Relaxed structures from a DFT study of interstitial H near the interface of Si3N4 on the polar faces of GaN

They can include metastable forms and reference structures, such as a clean host or a free molecule. Learned potentials proposed many of the starting structures, and made any amorphous part.

A periodic cell (Ga75H22N146Si50, charge -1), relaxed in r2SCAN:
293
Lattice="11.4786 0 0 -0.4415 11.4701 0 -0.2932 -0.2245 23.9293" pbc="T T T"
H 10.312 1.067 0.055
H 7.462 10.333 0.068
N 0.013 6.627 0.551
N 9.163 4.401 0.694
N 3.795 2.723 0.824
N 0.73 3.539 0.826
N 6.1 4.988 0.768
N 4.283 11.102 0.778
N 1.655 0.461 0.937
N 6.947 1.992 0.873
N 3.027 5.786 0.885
N 8.279 7.365 0.939
N 5.231 8.087 0.906
N 2.127 8.878 0.859
N 10.489 9.665 0.883
N 10.054 1.237 1.121
N 7.416 10.406 1.073
Ga 8.671 2.522 1.383
Ga 5.638 3.186 1.425
Ga 10.929 4.856 1.417
Ga 4.726 6.267 1.419
Ga 1.753 7.04 1.375
Ga 10.117 7.841 1.357
Ga 0.801 10.207 1.435
Ga 6.518 0.278 1.452
Ga 3.358 0.913 1.474
Ga 0.396 1.702 1.52
Ga 2.534 4.088 1.452
Ga 7.829 5.561 1.456
Ga 3.887 9.355 1.499
Ga 6.966 8.619 1.569
Ga 9.191 10.926 1.601
N 10.088 7.845 3.335
N 6.517 0.194 3.428
N 3.465 0.956 3.434
N 8.737 2.537 3.403
N 5.614 3.274 3.395
N 2.543 4.011 3.411
N 10.946 4.828 3.354
N 7.852 5.561 3.388
N 4.793 6.323 3.394
N 1.671 7.096 3.369
N 3.888 9.372 3.424
N 0.791 10.128 3.416
N 0.363 1.758 3.481
N 6.974 8.615 3.482
N 9.188 10.899 3.518
Ga 1.68 0.452 4.042
Ga 10.064 1.257 4.049
Ga 6.967 2.003 4.001
Ga 3.869 2.747 4.047
Ga 9.185 4.291 4.026
Ga 6.082 5.038 4.029
Ga 3.004 5.81 3.983
Ga -0.073 6.597 4.025
Ga 8.329 7.342 4.027
Ga 2.105 8.866 4.04
Ga 0.79 3.533 4.051
Ga 5.204 8.086 4.066
Ga 10.528 9.62 4.061
Ga 7.405 10.416 4.086
Ga 4.329 11.164 4.073
N 1.681 0.455 6.012
N 10.077 1.234 6.019
N 6.977 1.989 5.975
N 3.881 2.75 6.001
N 0.798 3.527 6.002
N 9.203 4.294 5.978
N 6.101 5.039 5.976
N 3.009 5.808 5.956
N -0.079 6.585 5.979
N 8.329 7.352 5.975
N 5.212 8.099 6.004
N 2.121 8.877 5.992
N 10.527 9.639 6.008
N 7.423 10.413 6.026
N 4.326 11.163 6.022
Ga 6.534 0.214 6.636
Ga 3.436 0.971 6.647
Ga 0.37 1.738 6.649
Ga 8.741 2.503 6.606
Ga 5.652 3.253 6.609
Ga 2.566 4.034 6.624
Ga 10.967 4.799 6.621
Ga 7.866 5.564 6.582
Ga 4.768 6.304 6.606
Ga 1.7 7.087 6.601
Ga 10.09 7.871 6.63
Ga 6.986 8.62 6.603
Ga 3.883 9.374 6.625
Ga 9.202 10.914 6.634
Ga 0.806 10.151 6.659
N 7.869 5.574 8.517
N 1.711 7.09 8.543
N 6.99 8.626 8.543
N 6.535 0.198 8.592
N 3.441 0.973 8.601
N 0.386 1.733 8.624
N 8.747 2.505 8.561
N 5.655 3.246 8.56
N 2.572 4.024 8.58
N 10.987 4.796 8.57
N 4.78 6.294 8.555
N 10.102 7.903 8.577
N 3.888 9.361 8.564
N 0.816 10.152 8.626
N 9.208 10.911 8.596
Ga 9.196 4.31 9.137
Ga 8.328 7.356 9.139
Ga 5.228 8.086 9.149
Ga 10.079 1.233 9.203
Ga 6.982 1.986 9.198
Ga 3.891 2.756 9.233
Ga 6.12 5.024 9.166
Ga 3.009 5.806 9.206
Ga -0.056 6.604 9.154
Ga 2.133 8.857 9.231
Ga 7.437 10.4 9.198
Ga 4.308 11.144 9.195
Ga 1.703 0.449 9.304
Ga 0.829 3.519 9.258
Ga 10.54 9.682 9.299
N 8.348 7.38 11.05
N 10.062 1.248 11.141
N 9.197 4.352 11.056
N 6.144 4.989 11.113
N 3.01 5.806 11.148
N -0.055 6.638 11.07
N 5.25 8.053 11.081
N 4.272 11.095 11.128
N 6.989 1.964 11.16
N 3.896 2.76 11.184
N 2.154 8.827 11.179
N 7.43 10.398 11.162
N 1.718 0.435 11.287
N 0.83 3.533 11.253
N 10.557 9.747 11.328
Ga 6.477 0.158 11.714
Ga 8.769 2.573 11.684
Ga 10.96 4.871 11.658
Ga 7.871 5.628 11.726
Ga 4.801 6.26 11.702
Ga 10.097 7.902 11.737
Ga 7.003 8.593 11.706
Ga 5.669 3.222 11.778
Ga 1.681 7.051 11.819
Ga 3.935 9.284 11.76
Ga 3.492 0.969 11.881
Ga 0.346 1.717 11.86
Ga 2.608 4.059 11.928
Ga 9.127 11.005 11.872
Ga 0.94 10.1 12.003
H 0.182 1.543 13.395
N 6.113 -0.007 13.543
H 3.789 1.135 13.454
N 8.928 2.965 13.528
N 10.799 5.196 13.587
N 8.09 5.781 13.64
N 5.037 6.109 13.587
N 10.014 7.816 13.63
N 7.004 8.29 13.592
N 1.417 7.112 13.74
N 4.087 8.67 13.738
N 2.974 4.293 13.791
N 9.033 -0.011 13.906
N 5.602 3.14 13.856
N 1.636 9.796 13.909
H -0.005 4.535 14.002
H 6.576 3.387 14.067
Si 9.153 4.572 14.082
Si 8.417 7.423 14.149
H 4.279 9.608 14.124
Si 5.52 7.611 14.19
Si 4.583 4.658 14.34
Si -0.204 6.831 14.264
H 0.486 2.688 14.424
H 9.347 10.967 14.444
Si 2.415 8.314 14.47
Si 5.618 1.331 14.566
Si 6.974 11.169 14.608
Si 8.847 1.715 14.671
N 0.59 3.406 15.146
Si 0.965 10.591 15.186
N 7.279 1.372 15.261
Si 2.209 3.922 15.264
N 1.587 0.803 15.411
N 10.73 10.628 15.542
N 9.214 4.309 15.747
N 10.143 1.835 15.81
N 3.413 2.758 15.826
N 4.681 0.468 15.888
N 5.711 7.652 15.897
N 8.483 7.856 15.851
N 6.609 10.175 15.919
N -0.369 6.78 16.006
Si -0.053 0.797 16.134
N 4.749 4.857 16.061
Si 3.053 1.192 16.238
Si 10.64 3.453 16.158
N 2.827 8.027 16.158
H 9.063 5.103 16.358
N 1.987 5.261 16.398
Si 7.054 8.588 16.437
N 1.316 10.028 16.834
Si 4.596 3.364 16.949
Si 9.824 7.577 16.886
Si 4.397 7.937 16.898
Si 5.287 10.874 16.912
H 6.474 2.064 17.053
Si 0.527 5.754 17.149
Si 3.491 5.411 17.186
Si -0.35 10.196 17.187
N 4.253 9.588 17.505
N -0.38 4.227 17.585
Si 2.52 9.171 17.579
N 5.749 2.388 17.695
N -0.116 0.328 17.824
H 6.825 6.058 17.843
N 2.596 1.381 17.872
N 10.338 8.924 17.879
N 9.411 6.44 18.085
N 4.096 6.709 18.096
N 7.082 8.769 18.141
N 6.835 0.132 18.156
N 3.572 4.023 18.172
H 2.06 0.642 18.301
H 8.675 2.224 18.382
N 0.618 6.754 18.581
N 9.577 2.237 18.848
Si 7.938 6.015 18.805
Si 2.753 2.75 18.889
Si 7.37 10.376 18.856
Si 10.05 3.905 19
Si 10.351 0.747 19.156
Si 5.888 1.301 19.15
N 2.115 8.861 19.311
N 8.999 10.707 19.35
N 8.365 4.456 19.352
Si 10.581 6.518 19.378
Si 10.122 9.332 19.582
Si 6.513 8.139 19.715
Si 4.293 6.286 19.827
N 1.433 3.098 19.926
Si 1.615 7.283 19.934
N 5.006 -0.092 19.952
N 3.942 2.248 20.012
N 10.947 4.964 20.05
N 5.439 4.905 20.172
N 2.585 5.889 20.273
N 7.511 6.884 20.251
N 9.903 7.809 20.287
N 4.905 7.93 20.269
N 6.66 9.758 20.302
N 2.183 0.338 20.439
N 6.447 2.478 20.38
Si 7.131 4.056 20.45
N -0.024 9.93 20.544
Si 1.721 10.086 20.549
Si 1.156 4.671 20.617
N 11.038 1.087 20.705
Si 3.804 0.721 20.779
Si 4.925 3.361 20.754
Si 4.789 9.734 20.802
Si 1.161 1.64 20.915
H -0.376 10.775 21.004
N 0.694 7.362 21.547
Si 8.711 7.409 21.474
H 0.142 8.219 21.51
N 3.128 9.884 21.662
H 7.604 0.959 21.826
Si 7.26 10.132 21.903
N 8.376 0.297 21.956
Si 10.01 1.083 22.19
N 7.342 4.325 22.186
N 0.764 4.801 22.326
N 8.207 8.779 22.326
N 4.485 3.63 22.395
N 9.541 6.041 22.354
N 5.523 10.145 22.399
N 4.07 0.944 22.457
N 1.645 2.273 22.47
N 10.091 3.017 22.471
H 5.444 6.119 22.572
Si -0.172 6.217 22.645
Si 8.967 4.362 22.825
Si 5.759 4.724 22.943
Si 3.38 2.397 23.027
Si 0.312 3.285 23.011
Si 4.047 10.831 22.952
H 4.984 7.923 23.816
H 1.878 8.664 23.766
H 10.08 9.531 23.797
H 7.94 7.294 23.855

A periodic cell (Ga75H22N146Si50, charge +1), relaxed in r2SCAN:
293
Lattice="11.4786 0 0 -0.4415 11.4701 0 -0.2932 -0.2245 23.9293" pbc="T T T"
H 7.255 10.306 0.022
N 10.167 1.216 0.435
N 0.038 6.632 0.536
N 9.181 4.424 0.676
N 1.695 0.428 0.822
N 6.977 1.956 0.782
N 3.849 2.707 0.844
N 0.775 3.572 0.847
N 6.13 4.982 0.764
N 2.17 8.853 0.829
N 10.543 9.636 0.781
N 4.302 11.082 0.78
N 3.059 5.77 0.854
N 8.306 7.361 0.923
N 5.266 8.077 0.895
N 7.419 10.406 1.012
Ga 8.686 2.48 1.309
Ga 9.233 10.957 1.336
Ga 0.421 1.66 1.376
Ga 5.693 3.173 1.421
Ga 10.966 4.907 1.434
Ga 4.749 6.266 1.422
Ga 1.793 7.03 1.371
Ga 10.134 7.846 1.355
Ga 0.848 10.18 1.388
Ga 6.519 0.263 1.455
Ga 3.378 0.892 1.461
Ga 2.616 4.087 1.496
Ga 7.831 5.577 1.475
Ga 3.918 9.333 1.498
Ga 6.996 8.617 1.564
N 0.358 1.741 3.336
N 8.793 2.504 3.281
N 10.97 4.833 3.34
N 1.695 7.087 3.349
N 10.109 7.846 3.31
N 9.222 10.938 3.301
N 6.532 0.197 3.402
N 3.474 0.946 3.405
N 5.657 3.26 3.372
N 2.576 4.001 3.42
N 7.875 5.55 3.383
N 4.814 6.316 3.385
N 3.911 9.362 3.413
N 0.817 10.124 3.357
N 7.003 8.613 3.463
Ga 1.686 0.447 4.001
Ga 10.096 1.233 4.004
Ga 7.003 1.991 3.983
Ga 3.905 2.729 4.041
Ga 0.806 3.508 4.008
Ga 9.212 4.273 3.993
Ga 6.1 5.03 4.031
Ga 3.027 5.81 4
Ga -0.048 6.606 4.026
Ga 8.353 7.339 4.025
Ga 2.123 8.862 4.027
Ga 10.536 9.646 3.984
Ga 7.455 10.426 4.016
Ga 5.23 8.083 4.065
Ga 4.343 11.154 4.064
N 7.008 1.986 5.939
N 9.217 4.274 5.935
N 10.531 9.648 5.937
N 1.688 0.457 5.964
N 10.095 1.224 5.957
N 3.904 2.741 5.983
N 0.81 3.51 5.955
N 6.116 5.032 5.965
N 3.023 5.805 5.954
N -0.065 6.582 5.964
N 8.345 7.344 5.959
N 5.228 8.095 5.993
N 2.13 8.875 5.97
N 7.455 10.415 5.961
N 4.343 11.159 6.001
Ga 6.56 0.206 6.609
Ga 3.447 0.964 6.631
Ga 0.382 1.731 6.633
Ga 8.765 2.492 6.595
Ga 5.674 3.244 6.604
Ga 2.578 4.023 6.609
Ga 10.982 4.789 6.598
Ga 7.885 5.554 6.571
Ga 4.786 6.3 6.609
Ga 1.713 7.087 6.602
Ga 10.104 7.878 6.608
Ga 7.005 8.624 6.583
Ga 3.895 9.37 6.618
Ga 0.81 10.15 6.629
Ga 9.217 10.91 6.616
N 8.761 2.497 8.541
N 5.668 3.237 8.548
N 10.994 4.79 8.545
N 7.882 5.566 8.503
N 4.79 6.288 8.55
N 1.719 7.089 8.538
N 6.998 8.627 8.522
N 6.549 0.194 8.564
N 3.447 0.967 8.581
N 0.391 1.728 8.6
N 2.578 4.018 8.562
N 10.111 7.905 8.552
N 3.893 9.356 8.553
N 0.819 10.15 8.595
N 9.217 10.91 8.571
Ga 9.207 4.301 9.133
Ga -0.053 6.601 9.143
Ga 8.336 7.355 9.125
Ga 5.236 8.083 9.145
Ga 10.088 1.227 9.201
Ga 6.995 1.978 9.194
Ga 3.899 2.751 9.223
Ga 0.835 3.514 9.248
Ga 6.13 5.018 9.162
Ga 3.015 5.8 9.203
Ga 2.136 8.859 9.227
Ga 7.446 10.397 9.191
Ga 4.319 11.141 9.181
Ga 1.709 0.443 9.291
Ga 10.548 9.68 9.288
N 8.347 7.378 11.038
N 10.066 1.243 11.138
N 9.199 4.34 11.054
N 6.144 4.985 11.11
N 3.007 5.801 11.146
N -0.057 6.635 11.06
N 5.248 8.047 11.079
N 4.278 11.094 11.114
N 6.995 1.96 11.159
N 3.898 2.757 11.175
N 0.829 3.527 11.242
N 2.148 8.832 11.181
N 7.432 10.393 11.156
N 1.722 0.43 11.274
N 10.557 9.743 11.318
Ga 6.479 0.153 11.714
Ga 8.775 2.564 11.699
Ga 10.962 4.868 11.654
Ga 7.872 5.623 11.716
Ga 4.799 6.251 11.705
Ga 10.094 7.898 11.732
Ga 7 8.588 11.704
Ga 5.671 3.218 11.777
Ga 1.678 7.05 11.816
Ga 3.934 9.282 11.752
Ga 3.496 0.965 11.865
Ga 0.352 1.712 11.857
Ga 2.604 4.052 11.925
Ga 9.129 11 11.868
Ga 0.931 10.103 12.008
H 3.795 1.127 13.45
H 0.203 1.521 13.395
N 6.1 -0.02 13.543
N 8.944 2.949 13.551
N 10.794 5.198 13.587
N 8.082 5.775 13.632
N 5.013 6.097 13.601
N 10 7.819 13.63
N 6.985 8.281 13.594
N 1.405 7.12 13.74
N 4.061 8.675 13.744
N 2.952 4.268 13.799
N 9.023 -0.011 13.931
N 5.58 3.131 13.863
H -0.013 4.534 14.001
N 1.572 9.81 13.955
H 6.551 3.379 14.089
Si 9.149 4.57 14.079
Si 8.403 7.417 14.144
H 4.266 9.614 14.123
Si 5.497 7.605 14.191
Si -0.215 6.834 14.26
H 0.443 2.658 14.444
Si 4.559 4.643 14.352
Si 2.386 8.33 14.476
H 9.321 10.961 14.478
Si 5.587 1.317 14.56
Si 6.957 11.165 14.613
Si 8.827 1.708 14.707
N 0.551 3.39 15.153
Si 0.898 10.593 15.244
N 7.247 1.365 15.273
Si 2.175 3.894 15.264
N 1.522 0.801 15.498
N 9.202 4.325 15.748
N 10.672 10.639 15.67
N 3.367 2.728 15.85
N 4.653 0.445 15.901
N 10.09 1.83 15.907
N 5.694 7.639 15.905
N 8.472 7.854 15.854
N 6.589 10.166 15.926
N -0.383 6.785 16.014
N 4.713 4.822 16.086
Si 10.61 3.452 16.165
N 2.803 8.036 16.169
Si -0.102 0.802 16.263
Si 3.022 1.164 16.274
H 9.049 5.12 16.353
N 1.954 5.243 16.398
Si 7.039 8.58 16.433
Si 9.809 7.581 16.889
Si 4.375 7.919 16.896
N 1.292 10.029 16.893
Si 5.27 10.855 16.911
Si 4.543 3.33 16.975
H 6.421 2.043 17.055
Si 0.501 5.744 17.145
Si 3.451 5.381 17.196
Si -0.361 10.194 17.287
N 4.251 9.567 17.533
N 11.071 4.2 17.61
Si 2.513 9.163 17.592
N 5.701 2.35 17.718
H 6.803 6.045 17.823
N 2.597 1.334 17.927
N 10.31 8.912 17.935
N -0.144 0.315 17.994
N 9.397 6.431 18.083
N 4.062 6.687 18.096
N 7.09 8.757 18.148
N 6.859 0.111 18.172
N 3.502 3.99 18.198
H 2.046 0.594 18.334
N 0.6 6.725 18.596
H 8.719 2.132 18.684
Si 7.922 5.991 18.775
Si 2.677 2.716 18.926
Si 7.373 10.349 18.875
Si 10.049 3.882 19.029
Si 5.922 1.265 19.145
N 9.63 2.201 19.132
N 8.344 4.424 19.322
N 2.103 8.842 19.332
Si 10.359 0.677 19.391
Si 10.559 6.499 19.369
N 8.98 10.666 19.506
Si 10.115 9.292 19.632
Si 6.493 8.114 19.702
Si 4.271 6.269 19.812
Si 1.603 7.263 19.934
N 4.982 -0.076 19.951
N 1.297 3.017 19.959
N 3.804 2.291 20.13
N 10.908 4.956 20.085
N 5.419 4.896 20.164
N 7.494 6.853 20.236
N 2.559 5.85 20.266
N 9.9 7.768 20.312
N 4.889 7.912 20.267
N 6.637 9.738 20.311
N 6.399 2.474 20.369
Si 7.092 4.05 20.411
N 2.146 0.31 20.518
Si 1.126 4.651 20.58
N -0.027 9.884 20.596
Si 1.72 10.053 20.581
Si 3.784 0.729 20.797
Si 4.891 3.359 20.751
Si 4.774 9.721 20.795
Si 1.148 1.596 21.046
N 10.988 0.956 21.132
H -0.385 10.683 21.124
Si 8.684 7.382 21.447
H 0.164 8.232 21.52
N 0.703 7.365 21.561
N 3.135 9.864 21.675
Si 7.237 10.054 21.913
N 8.361 0.234 22.148
N 7.337 4.338 22.16
N 0.779 4.832 22.299
N 8.196 8.727 22.328
N 4.522 3.63 22.414
N 9.548 6.051 22.356
N 5.524 10.115 22.405
H 7.588 0.781 22.549
N 4.105 0.922 22.473
Si 9.82 1.127 22.482
N 1.728 2.292 22.529
H 5.454 6.131 22.567
Si -0.152 6.247 22.648
N 10.117 2.991 22.677
Si 8.89 4.514 22.844
Si 5.759 4.737 22.946
Si 4.052 10.805 22.96
Si 3.474 2.386 23.054
Si 0.537 3.378 23.075
H 9.962 2.884 23.677
H 1.937 8.628 23.736
H 10.175 9.393 23.69
H 7.954 7.308 23.843
H 5.01 7.909 23.804

A periodic cell (Ga75H22N146Si50, charge +1), relaxed in r2SCAN:
293
Lattice="11.4786 0 0 -0.4415 11.4701 0 -0.2932 -0.2245 23.9293" pbc="T T T"
H 7.255 10.274 0.022
N 10.147 1.196 0.474
N 0.066 6.661 0.531
N 9.277 4.659 0.596
H 9.243 3.649 0.686
N 1.669 0.433 0.835
N 6.932 1.886 0.786
N 3.844 2.705 0.839
N 0.76 3.565 0.837
N 6.151 4.952 0.762
N 2.17 8.854 0.821
N 10.563 9.605 0.765
N 4.265 11.063 0.77
N 3.062 5.762 0.857
N 8.307 7.369 0.917
N 5.264 8.06 0.891
N 7.41 10.387 1.014
Ga 10.145 7.826 1.349
Ga 9.253 10.872 1.329
Ga 0.397 1.676 1.38
Ga 5.687 3.154 1.425
Ga 11.056 4.952 1.428
Ga 4.755 6.241 1.415
Ga 1.811 7.035 1.366
Ga 0.853 10.178 1.387
Ga 6.446 0.185 1.458
Ga 3.356 0.896 1.452
Ga 8.629 1.98 1.451
Ga 2.595 4.073 1.47
Ga 7.819 5.596 1.467
Ga 3.91 9.312 1.492
Ga 6.989 8.599 1.565
N 0.352 1.726 3.349
N 8.78 2.434 3.312
N 10.97 4.816 3.332
N 1.694 7.071 3.347
N 10.108 7.825 3.306
N 9.219 10.908 3.301
N 6.52 0.163 3.406
N 3.471 0.93 3.401
N 5.656 3.236 3.374
N 2.57 3.986 3.407
N 7.878 5.523 3.371
N 4.819 6.293 3.38
N 3.907 9.34 3.409
N 0.815 10.107 3.357
N 7.002 8.587 3.464
Ga 1.684 0.432 3.999
Ga 10.118 1.187 4.041
Ga 6.968 1.957 4.015
Ga 3.893 2.715 4.037
Ga 0.807 3.493 4.01
Ga 9.214 4.245 3.969
Ga 6.101 5.008 4.029
Ga 3.026 5.79 3.991
Ga -0.048 6.589 4.029
Ga 8.356 7.316 4.024
Ga 2.12 8.843 4.027
Ga 10.539 9.619 3.989
Ga 7.45 10.398 4.022
Ga 5.226 8.061 4.064
Ga 4.327 11.13 4.07
N 9.214 4.248 5.915
N 3.022 5.789 5.948
N 10.528 9.629 5.939
N 1.686 0.441 5.964
N 10.095 1.2 5.977
N 6.999 1.964 5.955
N 3.899 2.726 5.981
N 0.808 3.493 5.957
N 6.115 5.013 5.962
N -0.067 6.565 5.964
N 8.344 7.324 5.956
N 5.225 8.078 5.991
N 2.127 8.859 5.97
N 7.453 10.396 5.964
N 4.338 11.141 6.004
Ga 6.553 0.182 6.62
Ga 3.444 0.95 6.635
Ga 0.385 1.716 6.642
Ga 8.762 2.474 6.599
Ga 5.665 3.23 6.611
Ga 2.576 4.009 6.61
Ga 10.977 4.77 6.596
Ga 7.886 5.532 6.566
Ga 4.784 6.283 6.608
Ga 1.713 7.069 6.602
Ga 10.103 7.86 6.611
Ga 7.002 8.604 6.585
Ga 3.891 9.352 6.622
Ga 0.809 10.135 6.632
Ga 9.214 10.886 6.629
N 8.758 2.485 8.542
N 10.99 4.778 8.541
N 7.881 5.551 8.497
N 4.789 6.276 8.548
N 1.717 7.076 8.537
N 6.997 8.615 8.521
N 6.546 0.18 8.57
N 3.444 0.956 8.582
N 0.389 1.717 8.604
N 5.665 3.226 8.551
N 2.576 4.007 8.562
N 10.109 7.893 8.552
N 3.891 9.345 8.554
N 0.816 10.138 8.595
N 9.213 10.896 8.578
Ga 9.205 4.29 9.136
Ga -0.054 6.589 9.143
Ga 8.334 7.341 9.125
Ga 5.233 8.071 9.146
Ga 10.086 1.216 9.206
Ga 6.992 1.968 9.198
Ga 3.895 2.739 9.228
Ga 6.129 5.007 9.165
Ga 3.014 5.789 9.205
Ga 2.133 8.847 9.229
Ga 7.443 10.384 9.199
Ga 4.315 11.129 9.187
Ga 1.707 0.431 9.295
Ga 0.833 3.505 9.251
Ga 10.546 9.668 9.294
N 8.344 7.371 11.035
N 10.063 1.238 11.141
N 9.198 4.336 11.054
N 6.142 4.979 11.111
N 3.006 5.795 11.146
N -0.058 6.629 11.058
N 5.246 8.041 11.077
N 4.275 11.087 11.118
N 6.994 1.955 11.16
N 3.896 2.75 11.177
N 0.828 3.522 11.243
N 2.146 8.826 11.18
N 7.43 10.389 11.161
N 1.717 0.423 11.271
N 10.555 9.737 11.318
Ga 6.475 0.15 11.719
Ga 8.774 2.561 11.703
Ga 10.961 4.863 11.658
Ga 7.87 5.619 11.719
Ga 4.798 6.247 11.708
Ga 10.092 7.892 11.731
Ga 6.998 8.582 11.704
Ga 5.668 3.213 11.78
Ga 1.677 7.045 11.818
Ga 3.932 9.276 11.754
Ga 3.489 0.958 11.874
Ga 0.35 1.706 11.86
Ga 2.605 4.047 11.928
Ga 9.127 10.995 11.875
Ga 0.929 10.098 12.012
H 0.205 1.52 13.397
N 6.104 -0.005 13.549
H 3.76 1.117 13.451
N 8.946 2.954 13.551
N 10.794 5.202 13.587
N 8.082 5.778 13.633
N 5.016 6.102 13.601
N 9.999 7.822 13.627
N 6.985 8.284 13.593
N 1.405 7.126 13.739
N 4.062 8.68 13.743
N 2.955 4.275 13.799
N 9.029 -0.006 13.931
N 5.582 3.134 13.866
H -0.013 4.539 14.006
N 1.572 9.816 13.953
H 6.554 3.383 14.086
Si 9.15 4.575 14.082
Si 8.402 7.422 14.146
H 4.267 9.618 14.122
Si 5.498 7.609 14.194
Si -0.216 6.84 14.261
H 0.449 2.668 14.448
Si 4.561 4.649 14.356
Si 2.386 8.337 14.478
H 9.328 10.968 14.482
Si 5.602 1.329 14.574
Si 6.963 11.173 14.615
Si 8.837 1.715 14.71
N 0.554 3.403 15.153
Si 0.904 10.609 15.24
N 7.259 1.372 15.279
Si 2.179 3.907 15.266
N 1.53 0.816 15.497
N 9.203 4.333 15.75
N 10.678 10.657 15.664
N 4.659 0.461 15.904
N 10.098 1.843 15.908
N 3.373 2.744 15.852
N 5.697 7.648 15.906
N 8.472 7.863 15.852
N 6.592 10.174 15.925
N -0.381 6.796 16.011
N 4.716 4.836 16.087
Si 10.614 3.466 16.17
N 2.807 8.047 16.169
Si -0.094 0.818 16.266
Si 3.026 1.181 16.278
H 9.045 5.128 16.356
N 1.959 5.258 16.395
Si 7.041 8.589 16.436
Si 9.812 7.595 16.887
Si 4.378 7.931 16.898
N 1.298 10.043 16.886
Si 5.274 10.866 16.911
Si 4.544 3.346 16.98
H 6.425 2.063 17.057
Si 0.507 5.76 17.145
Si 3.453 5.397 17.198
Si -0.355 10.211 17.282
N 4.254 9.58 17.53
N 11.078 4.219 17.609
Si 2.516 9.178 17.591
N 5.703 2.367 17.718
H 6.807 6.067 17.845
N 2.6 1.355 17.929
N 10.311 8.93 17.924
N -0.138 0.328 17.994
N 9.402 6.449 18.083
N 4.067 6.702 18.1
N 6.859 0.125 18.166
N 3.504 4.008 18.201
N 7.093 8.773 18.15
H 2.048 0.616 18.337
H 8.754 2.15 18.62
N 0.613 6.753 18.584
Si 7.932 6.013 18.791
Si 2.67 2.738 18.931
Si 7.377 10.367 18.87
Si 10.063 3.9 19.037
Si 5.925 1.277 19.141
N 9.64 2.219 19.116
N 8.355 4.442 19.326
N 2.111 8.862 19.327
Si 10.364 0.698 19.399
Si 10.572 6.527 19.363
N 8.982 10.686 19.494
Si 10.121 9.319 19.621
Si 6.503 8.137 19.711
Si 4.278 6.285 19.819
N 4.979 -0.052 19.949
Si 1.616 7.28 19.928
N 1.29 3.036 19.959
N 3.794 2.318 20.139
N 10.924 4.989 20.074
N 5.431 4.912 20.173
N 2.568 5.867 20.272
N 7.509 6.884 20.25
N 9.915 7.799 20.298
N 4.898 7.931 20.27
N 6.639 9.768 20.311
N 6.398 2.481 20.364
Si 7.107 4.048 20.41
N 2.142 0.33 20.511
Si 1.126 4.664 20.6
N -0.025 9.908 20.588
Si 1.719 10.075 20.572
Si 3.776 0.752 20.793
Si 4.895 3.374 20.753
Si 4.781 9.744 20.792
Si 1.131 1.611 21.049
N 10.981 0.961 21.134
H -0.386 10.713 21.112
Si 8.708 7.429 21.446
H 0.175 8.254 21.506
N 0.724 7.394 21.554
N 3.136 9.879 21.668
Si 7.253 10.12 21.906
N 8.343 0.322 22.131
N 7.382 4.326 22.151
N 0.77 4.841 22.317
N 9.579 6.098 22.326
N 8.224 8.792 22.318
H 7.53 0.874 22.425
N 4.536 3.635 22.42
N 5.529 10.154 22.403
N 4.077 0.938 22.475
Si 9.781 1.286 22.461
N 1.678 2.312 22.538
N 10.102 3.056 22.545
H 5.508 6.128 22.586
Si -0.131 6.273 22.633
Si 9.004 4.492 22.717
Si 5.801 4.724 22.935
Si 4.039 10.819 22.944
Si 3.435 2.407 23.043
Si 0.39 3.365 23.043
H 1.935 8.627 23.729
H 10.186 9.37 23.674
H 7.957 7.3 23.835
H 5.009 7.891 23.8
